Relaxed point defects in TeY2Bi4O8 (Cmmm)

Each is one defect in a periodic cell, named by the atoms that it adds and removes. Nearby atoms may have rearranged, and its site needn't be the most stable one. Unless it was free, the lattice is the bulk crystal's, which may come from another functional.

One Bi vacancy (Bi15O32Te4Y8), relaxed in r2SCAN+rVV10:
59
Lattice="3.8407 9.2659 -3.902 0 -18.5318 0 -7.6813 0 -7.8041" pbc="T T T"
Y -3.835 -4.656 -11.666
Y -3.849 4.561 -11.687
Te -3.421 -9.052 -11.164
Bi -5.75 -11.461 -9.75
O -4.184 -5.757 -9.768
O -3.795 -3.127 -9.766
Bi -1.925 2.078 -9.752
O -3.794 3.206 -9.751
O -3.869 5.96 -9.755
Bi -5.8 2.21 -9.677
Te -3.432 -9.052 -8.368
O -5.795 -15.047 -8.055
Y -3.821 -4.689 -7.864
O -1.929 -3.124 -7.868
O -1.921 3.145 -7.853
Y -3.892 -13.976 -7.763
O -5.764 -12.389 -7.778
O -5.773 -3.337 -7.842
O -1.909 5.919 -7.771
O -5.815 -6.104 -7.73
O -1.94 -5.799 -7.569
O -3.636 -15.077 -5.855
O -3.883 -12.428 -5.882
Bi -1.948 -11.483 -5.852
Bi -5.738 -11.312 -5.859
Bi 1.905 -7.152 -5.855
Bi -1.942 -7.061 -5.93
O 0.039 -6.02 -5.854
O -3.761 -3.396 -5.853
O -0.035 -3.295 -5.854
Bi -5.758 -2.307 -5.855
Bi -1.905 -2.189 -5.869
O -3.92 -6.105 -5.848
Bi 1.849 -2.199 -5.848
Bi -2.007 2.171 -5.848
Bi 1.834 2.16 -5.845
O -0.043 3.237 -5.843
O 0.022 5.945 -5.844
Y -3.896 -13.966 -3.958
O 1.859 -6.06 -3.981
Te 0.121 -0.036 -3.963
O -1.93 -15.348 -3.851
Y -0.025 -13.926 -3.867
O -1.926 -12.549 -3.938
O -1.931 -6.022 -3.939
Y -3.856 -4.693 -3.921
Y -0.013 -4.69 -3.904
O 1.89 -3.273 -3.857
O -1.932 -3.248 -3.867
O 1.898 3.25 -3.852
O 1.913 6.002 -3.9
Te -3.692 -9.292 -3.807
O -0.089 -15.335 -1.957
O 0.014 -12.576 -1.953
Bi 1.911 -7.046 -1.958
Bi -1.915 -2.2 -1.951
O -0.021 -5.929 -1.948
O -0.038 -3.254 -1.923
Bi 1.878 -2.196 -1.946
